Relaxed surfaces of RaAl3Si (P4/nmm)

Miller indices refer to the conventional cell with roughly a = 4.7 Å, c = 10.9 Å. A slab's termination, or an adsorbate's site, needn't be the most stable one. Unless it was free, the lattice is the bulk crystal's, which may come from another functional.

A (001) slab with Ra2 beyond the crystal's formula (Al18Ra8Si6), relaxed in r2SCAN:
32
Lattice="6.621 0 0 0 6.621 0 0 0 34.5747" pbc="T T F"
Ra 1.655 0 9.207
Ra 4.966 3.311 9.209
Al 4.966 0 10.492
Si 1.655 3.311 10.627
Al 0.019 1.673 11.903
Al 3.291 1.673 11.903
Al 0.019 4.948 11.903
Al 3.291 4.948 11.903
Si 1.655 0 13.181
Si 4.966 3.311 13.176
Ra 4.966 0 14.545
Ra 1.655 3.311 14.572
Al 1.655 0 15.887
Al 4.966 3.311 15.879
Al 3.321 1.655 17.287
Al 6.611 1.655 17.287
Al 3.321 4.966 17.287
Al 6.611 4.966 17.287
Al 4.966 0 18.696
Al 1.655 3.311 18.688
Ra 1.655 0 20.003
Ra 4.966 3.311 20.029
Si 4.966 0 21.398
Si 1.655 3.311 21.394
Al 0.019 1.638 22.671
Al 3.291 1.638 22.671
Al 0.019 4.983 22.671
Al 3.291 4.983 22.671
Si 1.655 0 23.947
Al 4.966 3.311 24.083
Ra 4.966 0 25.366
Ra 1.655 3.311 25.368

A (001) slab with Al4Ra2 beyond the crystal's formula (Al10Ra4Si2), relaxed in r2SCAN:
16
Lattice="4.6818 0 0 0 4.6818 0 0 0 32.035" pbc="T T F"
Ra 3.511 3.511 7.834
Al 1.17 1.17 9.148
Al 3.511 1.17 10.629
Al 1.17 3.511 10.629
Al 3.511 3.511 12.055
Ra 1.17 1.17 13.326
Si 3.511 3.511 14.774
Al 3.511 1.17 16.017
Al 1.17 3.511 16.017
Si 1.17 1.17 17.261
Ra 3.511 3.511 18.709
Al 1.17 1.17 19.98
Al 3.511 1.17 21.406
Al 1.17 3.511 21.406
Al 3.511 3.511 22.887
Ra 1.17 1.17 24.201

A (001) slab with Al2Ra2Si2 beyond the crystal's formula (Al8Ra4Si4), relaxed in r2SCAN:
16
Lattice="4.6818 0 0 0 4.6818 0 0 0 32.0138" pbc="T T F"
Ra 1.17 1.17 7.989
Si 3.511 3.511 9.398
Al 3.511 1.17 10.643
Al 1.17 3.511 10.643
Si 1.17 1.17 11.885
Ra 3.511 3.511 13.283
Al 1.17 1.17 14.602
Al 3.511 1.17 16.007
Al 1.17 3.511 16.007
Al 3.511 3.511 17.411
Ra 1.17 1.17 18.731
Si 3.511 3.511 20.129
Al 3.511 1.17 21.371
Al 1.17 3.511 21.371
Si 1.17 1.17 22.616
Ra 3.511 3.511 24.024

A (001) slab with Al2Ra4Si4 beyond the crystal's formula (Al14Ra8Si8), relaxed in r2SCAN:
30
Lattice="6.621 0 0 0 6.621 0 0 0 32.0138" pbc="T T F"
Ra 4.877 3.399 8.246
Ra 1.744 6.532 8.246
Si 5.055 0.091 9.401
Si 1.566 3.22 9.401
Al 0 1.655 10.714
Al 3.311 1.655 10.725
Al 0 4.966 10.724
Si 1.57 0.08 11.974
Si 5.051 3.23 11.974
Ra 1.711 3.363 13.241
Ra 4.911 6.568 13.241
Al 1.624 0.025 14.586
Al 4.997 3.286 14.586
Al 0 1.655 16.024
Al 3.311 1.655 15.989
Al 0 4.966 16.01
Al 3.311 4.966 16.004
Al 4.935 0.025 17.428
Al 1.686 3.286 17.428
Ra 5.021 3.363 18.773
Ra 1.6 6.568 18.773
Si 4.881 0.08 20.039
Si 1.74 3.23 20.039
Al 0 1.655 21.289
Al 3.311 1.655 21.299
Al 3.311 4.966 21.29
Si 1.744 0.091 22.613
Si 4.877 3.22 22.613
Ra 1.567 3.399 23.768
Ra 5.054 6.532 23.768
